Relaxed surfaces of NiTiO3 (R-3)

Miller indices refer to the conventional cell with roughly a = 5.0 Å, c = 13.8 Å. A slab's termination, or an adsorbate's site, needn't be the most stable one. Unless it was free, the lattice is the bulk crystal's, which may come from another functional.

A (10-14) slab with CO added as an adsorbate (1 C, 12 Ni, 37 O and 12 Ti atoms), relaxed in r2SCAN with the first 18 atoms held:
62
Lattice="5.0247 0 0 0 14.7779 0 0 0 22.648" pbc="T T F"
O 1.486 1.563 6.172
O 1.487 8.952 6.171
O 4.217 2.663 6.856
O 0.669 6.297 6.934
O 4.216 10.053 6.857
O 0.67 13.686 6.935
Ti 0.174 0.672 7.167
Ti 0.174 8.061 7.166
Ni 0.031 4.388 7.272
Ni 0.032 11.778 7.274
Ti 2.592 2.162 7.458
Ti 2.592 9.552 7.458
O 3.356 0.319 7.763
Ni 2.428 5.938 7.783
O 3.356 7.709 7.763
Ni 2.428 13.327 7.784
O 1.844 3.956 7.87
O 1.845 11.345 7.871
O 0.977 1.25 8.693
O 0.984 8.632 8.691
O 4.034 5.06 8.806
O 4.03 12.451 8.803
O 3.238 2.384 9.531
O 3.248 9.77 9.529
O 1.697 6.007 9.635
O 1.697 13.401 9.639
Ni 2.517 0.479 9.784
Ti 2.494 4.038 9.827
Ni 2.523 7.864 9.792
Ti 2.516 11.427 9.817
Ti 5.012 5.656 10.327
Ti 5.013 13.051 10.321
Ni 5.001 1.847 10.364
Ni 5.013 9.225 10.351
O 0.807 11.079 10.504
O 0.808 3.698 10.569
O 4.287 7.322 10.619
O 4.278 14.705 10.609
O 3.502 4.651 11.331
O 3.498 12.028 11.339
O 1.514 1.057 11.442
O 1.532 8.469 11.453
O 4.165 1.976 12.343
O 0.7 5.782 12.264
O 0.657 13.136 12.275
O 4.179 9.39 12.383
Ni 0.077 11.157 12.36
Ni 0.014 3.824 12.491
Ti 4.93 0.147 12.678
Ti 4.952 7.551 12.684
Ni 2.502 5.309 12.867
Ni 2.471 12.703 12.869
Ti 2.331 1.622 12.955
Ti 2.34 9.039 12.978
O 1.869 3.394 13.208
O 1.836 10.799 13.212
O 3.335 7.035 13.297
O 3.302 14.432 13.287
O 1.001 0.763 13.966
O 1.032 8.146 13.976
C 4.471 4.068 14.326
O 4.457 4.071 15.455

A (10-14) slab with CO added as an adsorbate (1 C, 12 Ni, 37 O and 12 Ti atoms), relaxed in r2SCAN with the first 18 atoms held:
62
Lattice="5.0247 0 0 0 14.7779 0 0 0 22.648" pbc="T T F"
O 1.486 1.563 6.172
O 1.487 8.952 6.171
O 4.217 2.663 6.856
O 0.669 6.297 6.934
O 4.216 10.053 6.857
O 0.67 13.686 6.935
Ti 0.174 0.672 7.167
Ti 0.174 8.061 7.166
Ni 0.031 4.388 7.272
Ni 0.032 11.778 7.274
Ti 2.592 2.162 7.458
Ti 2.592 9.552 7.458
O 3.356 0.319 7.763
Ni 2.428 5.938 7.783
O 3.356 7.709 7.763
Ni 2.428 13.327 7.784
O 1.844 3.956 7.87
O 1.845 11.345 7.871
O 0.983 1.243 8.694
O 0.981 8.633 8.691
O 4.028 5.063 8.804
O 4.031 12.45 8.805
O 3.248 2.381 9.531
O 3.245 9.769 9.529
O 1.693 6.015 9.639
O 1.699 13.401 9.642
Ni 2.513 0.482 9.813
Ti 2.513 4.034 9.817
Ni 2.517 7.868 9.79
Ti 2.516 11.428 9.817
Ti 5.011 5.666 10.321
Ti 5.016 13.049 10.324
Ni 5.016 1.83 10.361
Ni 5.008 9.225 10.351
O 0.803 3.691 10.505
O 0.807 11.076 10.504
O 4.278 7.323 10.615
O 4.286 14.708 10.611
O 3.489 4.642 11.341
O 3.499 12.022 11.338
O 1.53 1.069 11.487
O 1.518 8.457 11.454
O 0.65 5.75 12.272
O 0.661 13.132 12.272
O 4.159 1.997 12.36
Ni 0.058 3.77 12.35
O 4.168 9.382 12.382
Ni 0.073 11.152 12.359
Ti 4.94 0.151 12.673
Ti 4.931 7.542 12.686
Ni 2.462 5.327 12.867
Ni 2.471 12.694 12.867
Ti 2.336 1.669 13.041
Ti 2.326 9.028 12.979
O 1.807 3.425 13.221
O 1.829 10.79 13.213
O 3.307 7.042 13.293
O 3.323 14.402 13.285
O 0.978 0.756 13.995
O 1.011 8.137 13.975
C 3.337 1.739 15.275
O 3.655 1.645 16.347

A (10-14) slab with CO added as an adsorbate (1 C, 12 Ni, 37 O and 12 Ti atoms), relaxed in r2SCAN with the first 18 atoms held:
62
Lattice="5.0247 0 0 0 14.7779 0 0 0 22.648" pbc="T T F"
O 1.486 1.563 6.172
O 1.487 8.952 6.171
O 4.217 2.663 6.856
O 0.669 6.297 6.934
O 4.216 10.053 6.857
O 0.67 13.686 6.935
Ti 0.174 0.672 7.167
Ti 0.174 8.061 7.166
Ni 0.031 4.388 7.272
Ni 0.032 11.778 7.274
Ti 2.592 2.162 7.458
Ti 2.592 9.552 7.458
O 3.356 0.319 7.763
Ni 2.428 5.938 7.783
O 3.356 7.709 7.763
Ni 2.428 13.327 7.784
O 1.844 3.956 7.87
O 1.845 11.345 7.871
O 0.981 1.242 8.692
O 0.989 8.633 8.687
O 4.027 5.057 8.817
O 4.032 12.453 8.801
O 3.241 2.385 9.539
O 3.252 9.77 9.524
O 1.691 6.01 9.642
O 1.701 13.401 9.637
Ni 2.519 0.475 9.787
Ti 2.515 4.046 9.84
Ni 2.53 7.864 9.784
Ti 2.523 11.429 9.815
Ti 5.012 5.655 10.338
Ni 5.02 9.231 10.341
Ti 5.018 13.049 10.32
Ni 5.006 1.828 10.354
O 0.794 3.687 10.509
O 0.813 11.08 10.497
O 4.3 7.325 10.605
O 4.278 14.703 10.613
O 3.505 12.027 11.334
O 1.513 1.039 11.447
O 3.46 4.661 11.379
O 1.542 8.467 11.442
O 0.653 5.742 12.287
O 0.668 13.127 12.268
O 4.167 1.975 12.385
Ni 0.054 3.753 12.358
O 4.202 9.405 12.358
Ni 0.095 11.159 12.356
Ti 4.935 0.131 12.684
Ti 4.976 7.561 12.657
Ni 2.48 12.689 12.872
Ti 2.329 1.586 12.972
Ni 2.457 5.288 13.02
Ti 2.368 9.031 12.961
O 1.791 3.322 13.2
O 1.855 10.792 13.209
O 3.348 7.12 13.263
O 3.313 14.407 13.295
O 1.012 0.705 13.978
O 1.047 8.143 13.968
C 1.951 5.538 14.888
O 1.655 5.67 15.965

A (10-14) slab with CO added as an adsorbate (1 C, 12 Ni, 37 O and 12 Ti atoms), relaxed in r2SCAN with the first 18 atoms held:
62
Lattice="5.0247 0 0 0 14.7779 0 0 0 22.648" pbc="T T F"
O 1.486 1.563 6.172
O 1.487 8.952 6.171
O 4.217 2.663 6.856
O 0.669 6.297 6.934
O 4.216 10.053 6.857
O 0.67 13.686 6.935
Ti 0.174 0.672 7.167
Ti 0.174 8.061 7.166
Ni 0.031 4.388 7.272
Ni 0.032 11.778 7.274
Ti 2.592 2.162 7.458
Ti 2.592 9.552 7.458
O 3.356 0.319 7.763
Ni 2.428 5.938 7.783
O 3.356 7.709 7.763
Ni 2.428 13.327 7.784
O 1.844 3.956 7.87
O 1.845 11.345 7.871
O 0.976 1.25 8.693
O 0.985 8.632 8.691
O 4.035 5.062 8.804
O 4.029 12.451 8.803
O 3.237 2.383 9.531
O 3.248 9.77 9.53
O 1.698 6.007 9.636
O 1.696 13.401 9.639
Ni 2.515 0.479 9.783
Ti 2.492 4.037 9.826
Ni 2.524 7.863 9.793
Ti 2.514 11.426 9.817
Ti 5.011 5.654 10.325
Ti 5.011 13.05 10.319
Ni 4.997 1.849 10.369
Ni 5.013 9.223 10.351
O 0.806 11.079 10.504
O 0.809 3.7 10.563
O 4.288 7.321 10.619
O 4.277 14.704 10.608
O 3.505 4.651 11.331
O 3.497 12.028 11.339
O 1.512 1.055 11.442
O 1.532 8.469 11.454
O 4.163 1.979 12.338
O 0.699 5.78 12.268
O 0.654 13.137 12.277
O 4.18 9.39 12.383
Ni 0.077 11.157 12.36
Ni 0.009 3.83 12.503
Ti 4.929 0.146 12.675
Ti 4.951 7.549 12.684
Ni 2.502 5.305 12.865
Ni 2.469 12.703 12.868
Ti 2.328 1.618 12.954
Ti 2.34 9.038 12.978
O 1.863 3.391 13.208
O 1.837 10.8 13.211
O 3.334 7.036 13.297
O 3.297 14.439 13.284
O 0.994 0.764 13.965
O 1.033 8.146 13.976
C 4.456 4.047 14.338
O 4.401 4.009 15.465

A (10-14) slab with H2O added as an adsorbate (2 H, 12 Ni, 37 O and 12 Ti atoms), relaxed in r2SCAN with the first 18 atoms held:
63
Lattice="5.0247 0 0 0 14.7779 0 0 0 22.648" pbc="T T F"
O 1.486 1.563 6.172
O 1.487 8.952 6.171
O 4.217 2.663 6.856
O 0.669 6.297 6.934
O 4.216 10.053 6.857
O 0.67 13.686 6.935
Ti 0.174 0.672 7.167
Ti 0.174 8.061 7.166
Ni 0.031 4.388 7.272
Ni 0.032 11.778 7.274
Ti 2.592 2.162 7.458
Ti 2.592 9.552 7.458
O 3.356 0.319 7.763
Ni 2.428 5.938 7.783
O 3.356 7.709 7.763
Ni 2.428 13.327 7.784
O 1.844 3.956 7.87
O 1.845 11.345 7.871
O 0.973 1.251 8.699
O 0.989 8.631 8.688
O 4.044 5.053 8.821
O 4.025 12.454 8.788
O 3.24 2.38 9.547
O 3.249 9.77 9.518
O 1.689 5.998 9.637
O 1.699 13.407 9.63
Ni 2.521 0.481 9.77
Ni 2.528 7.856 9.784
Ti 2.517 11.424 9.808
Ti 2.489 4.045 9.851
Ni 5.015 9.229 10.336
Ti 5.013 13.045 10.293
Ni 4.998 1.856 10.386
Ti 5.007 5.645 10.356
O 0.805 11.086 10.482
O 0.828 3.684 10.611
O 4.291 7.326 10.613
O 4.281 14.702 10.599
O 3.499 12.038 11.32
O 3.476 4.679 11.353
O 1.548 8.485 11.444
O 1.52 1.001 11.47
O 0.663 13.119 12.247
O 0.71 5.831 12.288
O 4.207 9.44 12.319
Ni 0.094 11.168 12.344
O 4.148 1.932 12.404
Ni 4.989 3.854 12.559
Ti 4.938 0.099 12.654
Ti 4.996 7.605 12.667
Ni 2.551 5.515 12.9
Ni 2.469 12.658 12.867
Ti 2.371 1.387 12.989
Ti 2.381 9.056 12.96
O 1.852 10.823 13.216
O 3.35 7.244 13.334
O 3.292 14.389 13.285
O 1.703 3.157 13.423
O 1.001 0.568 13.98
H 2.359 3.606 14.011
O 3.795 4.475 14.044
O 1.039 8.215 13.969
H 4.203 4.99 14.745

A (10-14) slab with H2O added as an adsorbate (2 H, 12 Ni, 37 O and 12 Ti atoms), relaxed in r2SCAN with the first 18 atoms held:
63
Lattice="5.0247 0 0 0 14.7779 0 0 0 22.648" pbc="T T F"
O 1.486 1.563 6.172
O 1.487 8.952 6.171
O 4.217 2.663 6.856
O 0.669 6.297 6.934
O 4.216 10.053 6.857
O 0.67 13.686 6.935
Ti 0.174 0.672 7.167
Ti 0.174 8.061 7.166
Ni 0.031 4.388 7.272
Ni 0.032 11.778 7.274
Ti 2.592 2.162 7.458
Ti 2.592 9.552 7.458
O 3.356 0.319 7.763
Ni 2.428 5.938 7.783
O 3.356 7.709 7.763
Ni 2.428 13.327 7.784
O 1.844 3.956 7.87
O 1.845 11.345 7.871
O 0.98 1.241 8.693
O 0.989 8.634 8.688
O 4.028 5.059 8.815
O 4.032 12.452 8.805
O 3.243 2.381 9.536
O 3.253 9.771 9.527
O 1.696 6.013 9.639
O 1.7 13.402 9.639
Ni 2.518 0.478 9.791
Ti 2.525 4.045 9.841
Ni 2.531 7.864 9.784
Ti 2.523 11.431 9.816
Ti 5.02 5.652 10.335
Ni 5.021 9.234 10.34
Ti 5.018 13.052 10.324
Ni 5.006 1.83 10.354
O 0.799 3.688 10.505
O 0.812 11.081 10.5
O 4.302 7.329 10.608
O 4.277 14.704 10.616
O 3.502 12.025 11.339
O 3.473 4.643 11.368
O 1.541 8.475 11.445
O 1.511 1.051 11.454
O 0.652 5.75 12.267
O 0.665 13.127 12.272
O 4.161 1.978 12.391
Ni 0.058 3.754 12.352
O 4.198 9.399 12.378
Ni 0.09 11.16 12.358
Ti 4.954 7.544 12.645
Ti 4.93 0.137 12.69
Ni 2.476 12.692 12.874
Ti 2.322 1.609 12.981
Ni 2.454 5.281 13.005
Ti 2.365 9.028 12.962
O 1.786 3.344 13.226
O 1.848 10.783 13.216
O 3.343 7.098 13.253
O 3.31 14.407 13.301
O 1.008 0.713 13.982
O 1.055 8.1 13.986
H 1.574 6.634 14.813
O 1.893 5.705 14.937
H 1.144 5.185 15.246

A (10-14) slab with H2O added as an adsorbate (2 H, 12 Ni, 37 O and 12 Ti atoms), relaxed in r2SCAN with the first 18 atoms held:
63
Lattice="5.0247 0 0 0 14.7779 0 0 0 22.648" pbc="T T F"
O 1.486 1.563 6.172
O 1.487 8.952 6.171
O 4.217 2.663 6.856
O 0.669 6.297 6.934
O 4.216 10.053 6.857
O 0.67 13.686 6.935
Ti 0.174 0.672 7.167
Ti 0.174 8.061 7.166
Ni 0.031 4.388 7.272
Ni 0.032 11.778 7.274
Ti 2.592 2.162 7.458
Ti 2.592 9.552 7.458
O 3.356 0.319 7.763
Ni 2.428 5.938 7.783
O 3.356 7.709 7.763
Ni 2.428 13.327 7.784
O 1.844 3.956 7.87
O 1.845 11.345 7.871
O 0.981 1.245 8.692
O 0.982 8.631 8.696
O 4.031 5.061 8.8
O 4.025 12.453 8.803
O 3.245 2.379 9.525
O 3.243 9.769 9.532
O 1.702 6.011 9.643
O 1.69 13.406 9.638
Ni 2.515 0.478 9.79
Ti 2.515 4.038 9.812
Ni 2.508 7.874 9.829
Ti 2.508 11.421 9.817
Ni 5.006 1.836 10.349
Ti 5.017 5.655 10.317
Ti 5.007 13.056 10.318
Ni 5.016 9.217 10.369
O 0.808 3.686 10.502
O 0.796 11.084 10.5
O 4.289 7.313 10.611
O 4.275 14.715 10.613
O 3.504 4.626 11.33
O 3.481 12.04 11.34
O 1.515 1.069 11.453
O 1.536 8.454 11.519
O 0.664 5.743 12.273
O 4.145 9.386 12.329
Ni 0.04 11.164 12.344
O 0.642 13.146 12.27
O 4.165 1.996 12.381
Ni 0.073 3.763 12.357
Ti 4.927 0.156 12.683
Ti 4.94 7.532 12.658
Ni 2.477 5.295 12.855
Ni 2.452 12.725 12.866
Ti 2.324 1.636 12.977
Ti 2.345 9.097 13.081
O 1.827 3.399 13.213
O 1.786 10.83 13.204
O 3.331 6.985 13.267
O 3.3 14.439 13.291
O 1.005 0.751 13.975
O 0.925 8.195 14.031
H 4.426 8.931 14.842
O 3.501 9.235 14.995
H 3.124 8.615 15.628

A (10-14) slab with H2O added as an adsorbate (2 H, 12 Ni, 37 O and 12 Ti atoms), relaxed in r2SCAN with the first 18 atoms held:
63
Lattice="5.0247 0 0 0 14.7779 0 0 0 22.648" pbc="T T F"
O 1.486 1.563 6.172
O 1.487 8.952 6.171
O 4.217 2.663 6.856
O 0.669 6.297 6.934
O 4.216 10.053 6.857
O 0.67 13.686 6.935
Ti 0.174 0.672 7.167
Ti 0.174 8.061 7.166
Ni 0.031 4.388 7.272
Ni 0.032 11.778 7.274
Ti 2.592 2.162 7.458
Ti 2.592 9.552 7.458
O 3.356 0.319 7.763
Ni 2.428 5.938 7.783
O 3.356 7.709 7.763
Ni 2.428 13.327 7.784
O 1.844 3.956 7.87
O 1.845 11.345 7.871
O 0.977 1.249 8.694
O 0.985 8.632 8.69
O 4.041 5.057 8.817
O 4.029 12.452 8.799
O 3.244 2.382 9.534
O 3.246 9.769 9.525
O 1.698 6.004 9.639
O 1.698 13.404 9.636
Ni 2.519 0.479 9.778
Ti 2.512 4.043 9.836
Ni 2.524 7.861 9.788
Ti 2.517 11.427 9.814
Ti 5.016 5.649 10.345
Ni 5.011 9.227 10.344
Ti 5.014 13.051 10.314
Ni 5.003 1.847 10.368
O 0.807 11.081 10.496
O 0.827 3.687 10.566
O 4.288 7.319 10.616
O 4.277 14.705 10.61
O 3.498 12.032 11.333
O 1.513 1.045 11.445
O 3.498 4.651 11.351
O 1.531 8.472 11.448
O 0.693 5.792 12.281
O 0.658 13.131 12.266
O 4.164 1.964 12.375
O 4.185 9.41 12.354
Ni 0.084 11.161 12.354
Ni 0.065 3.795 12.467
Ti 4.922 0.135 12.674
Ti 4.957 7.571 12.673
Ni 2.504 5.38 12.885
Ni 2.469 12.689 12.869
Ti 2.331 1.557 12.964
Ti 2.351 9.038 12.967
O 1.843 10.805 13.215
O 1.854 3.327 13.318
O 3.32 7.132 13.304
O 3.294 14.42 13.294
O 1 0.697 13.975
O 1.018 8.171 13.975
H 3.142 3.742 14.235
O 3.975 4.302 14.182
H 4.278 4.608 15.041

A (10-14) slab with H2O added as an adsorbate (2 H, 12 Ni, 37 O and 12 Ti atoms), relaxed in r2SCAN with the first 18 atoms held:
63
Lattice="5.0247 0 0 0 14.7779 0 0 0 22.648" pbc="T T F"
O 1.486 1.563 6.172
O 1.487 8.952 6.171
O 4.217 2.663 6.856
O 0.669 6.297 6.934
O 4.216 10.053 6.857
O 0.67 13.686 6.935
Ti 0.174 0.672 7.167
Ti 0.174 8.061 7.166
Ni 0.031 4.388 7.272
Ni 0.032 11.778 7.274
Ti 2.592 2.162 7.458
Ti 2.592 9.552 7.458
O 3.356 0.319 7.763
Ni 2.428 5.938 7.783
O 3.356 7.709 7.763
Ni 2.428 13.327 7.784
O 1.844 3.956 7.87
O 1.845 11.345 7.871
O 0.972 1.253 8.7
O 0.989 8.631 8.688
O 4.043 5.054 8.82
O 4.025 12.453 8.787
O 3.238 2.381 9.548
O 3.248 9.77 9.518
O 1.689 5.998 9.637
O 1.699 13.407 9.63
Ni 2.519 0.481 9.768
Ni 2.527 7.856 9.784
Ti 2.516 11.423 9.807
Ti 2.488 4.044 9.851
Ni 5.014 9.229 10.335
Ti 5.013 13.044 10.292
Ni 4.996 1.857 10.386
Ti 5.005 5.644 10.355
O 0.806 11.085 10.481
O 0.826 3.684 10.609
O 4.291 7.324 10.611
O 4.279 14.703 10.598
O 3.5 12.037 11.318
O 3.473 4.677 11.351
O 1.549 8.484 11.444
O 1.516 1.003 11.47
O 0.663 13.119 12.245
O 0.709 5.828 12.286
O 4.208 9.441 12.317
Ni 0.094 11.168 12.343
O 4.139 1.933 12.403
Ni 4.974 3.854 12.562
Ti 4.935 0.099 12.652
Ti 4.999 7.604 12.664
Ni 2.551 5.516 12.899
Ni 2.468 12.655 12.867
Ti 2.367 1.386 12.989
Ti 2.384 9.055 12.959
O 1.853 10.821 13.214
O 3.354 7.246 13.331
O 3.288 14.389 13.286
O 1.679 3.152 13.425
O 0.995 0.566 13.98
O 3.79 4.487 14.049
O 1.042 8.213 13.967
H 2.283 3.605 14.054
H 4.224 5.028 14.716

A (10-14) slab (12 Ni, 36 O and 12 Ti atoms), relaxed in r2SCAN with the first 18 atoms held:
60
Lattice="5.0247 0 0 0 14.7779 0 0 0 22.648" pbc="T T F"
O 1.486 1.563 6.172
O 1.487 8.952 6.171
O 4.217 2.663 6.856
O 0.669 6.297 6.934
O 4.216 10.053 6.857
O 0.67 13.686 6.935
Ti 0.174 0.672 7.167
Ti 0.174 8.061 7.166
Ni 0.031 4.388 7.272
Ni 0.032 11.778 7.274
Ti 2.592 2.162 7.458
Ti 2.592 9.552 7.458
O 3.356 0.319 7.763
Ni 2.428 5.938 7.783
O 3.356 7.709 7.763
Ni 2.428 13.327 7.784
O 1.844 3.956 7.87
O 1.845 11.345 7.871
O 0.982 1.243 8.692
O 0.982 8.632 8.692
O 4.03 5.063 8.805
O 4.03 12.452 8.806
O 3.245 2.381 9.53
O 3.246 9.77 9.53
O 1.697 6.013 9.641
O 1.697 13.402 9.641
Ni 2.518 0.478 9.794
Ti 2.514 4.039 9.819
Ni 2.519 7.867 9.794
Ti 2.515 11.428 9.819
Ti 5.012 5.662 10.326
Ti 5.013 13.051 10.327
Ni 5.008 1.834 10.353
Ni 5.009 9.223 10.353
O 0.805 3.689 10.504
O 0.806 11.078 10.505
O 4.282 7.32 10.616
O 4.281 14.709 10.616
O 3.496 4.638 11.34
O 3.497 12.027 11.341
O 1.521 1.069 11.455
O 1.521 8.457 11.455
O 0.658 5.745 12.276
O 0.658 13.134 12.276
O 4.171 1.992 12.381
Ni 0.076 3.763 12.361
O 4.171 9.381 12.382
Ni 0.075 11.152 12.362
Ti 4.935 0.15 12.689
Ti 4.935 7.539 12.689
Ni 2.471 5.314 12.873
Ni 2.47 12.703 12.873
Ti 2.329 1.64 12.98
Ti 2.329 9.028 12.98
O 1.834 3.404 13.211
O 1.833 10.793 13.211
O 3.31 7.038 13.29
O 3.31 14.428 13.29
O 1.014 0.75 13.976
O 1.014 8.139 13.975
